Relaxed surfaces of Sr2Si (Fm-3m)

Miller indices refer to the conventional cell with roughly a = 7.6 Å. A slab's termination, or an adsorbate's site, needn't be the most stable one. Unless it was free, the lattice is the bulk crystal's, which may come from another functional.

A (111) slab (2 Si and 4 Sr atoms), relaxed in r2SCAN:
6
Lattice="5.3944 0 0 -2.6972 4.6717 0 0 0 22.0068" pbc="T T F"
Sr 2.697 1.557 7.681
Si 0 0 8.788
Sr 0 3.114 9.91
Sr 0 0 12.097
Si 0 3.114 13.219
Sr 2.697 1.557 14.326

A (111) slab with H added as an adsorbate (1 H, 6 Si and 12 Sr atoms, net moment 1 μB), relaxed in r2SCAN with the first 9 atoms held:
19
Lattice="0 9.3434 0 -8.0916 4.6717 0 0 0 22.0068" pbc="T T F"
Sr -2.697 1.557 6.431
Sr -5.394 6.229 6.431
Sr 0 6.229 6.431
Si 0 0 7.538
Si -2.697 4.672 7.538
Si -5.394 9.343 7.538
Sr -5.394 3.114 8.66
Sr 0 3.114 8.66
Sr -2.697 7.786 8.66
Sr -2.737 4.649 10.826
Sr -0.04 9.321 10.826
Sr -5.367 9.358 10.807
Si -0.008 3.11 12.002
Si -2.728 7.739 11.998
Si -5.45 12.455 11.998
H -6.932 8.457 12.886
Sr -5.39 6.184 13.077
Sr -0.036 6.256 13.074
Sr -2.792 10.845 13.066

A (111) slab with H added as an adsorbate (1 H, 6 Si and 12 Sr atoms, net moment 1 μB), relaxed in r2SCAN with the first 9 atoms held:
19
Lattice="0 9.3434 0 -8.0916 4.6717 0 0 0 22.0068" pbc="T T F"
Sr -2.697 1.557 6.431
Sr -5.394 6.229 6.431
Sr 0 6.229 6.431
Si 0 0 7.538
Si -2.697 4.672 7.538
Si -5.394 9.343 7.538
Sr -5.394 3.114 8.66
Sr 0 3.114 8.66
Sr -2.697 7.786 8.66
Sr -0.005 9.341 10.835
Sr -2.702 4.668 10.903
Sr -5.4 9.341 10.903
Si -0.006 3.23 11.892
Si -2.804 7.724 11.894
Si -5.297 12.395 11.892
Sr -5.726 6.037 13.104
Sr -0.004 6.585 13.097
Sr -2.391 10.719 13.097
H -0.015 9.335 13.388

A (111) slab (6 Si and 12 Sr atoms), relaxed in HSE06+D4 with the first 9 atoms held:
18
Lattice="0 9.3434 0 -8.0916 4.6717 0 0 0 22.0068" pbc="T T F"
Sr -2.697 1.557 6.431
Sr -5.394 6.229 6.431
Sr 0 6.229 6.431
Si 0 0 7.538
Si -2.697 4.672 7.538
Si -5.394 9.343 7.538
Sr -5.394 3.114 8.66
Sr 0 3.114 8.66
Sr -2.697 7.786 8.66
Sr 0 0 10.89
Sr -2.697 4.672 10.89
Sr -5.394 9.343 10.89
Si -5.394 3.114 12.024
Si 0 3.114 12.024
Si -2.697 7.786 12.024
Sr -2.697 1.557 13.111
Sr -5.394 6.229 13.111
Sr 0 6.229 13.111
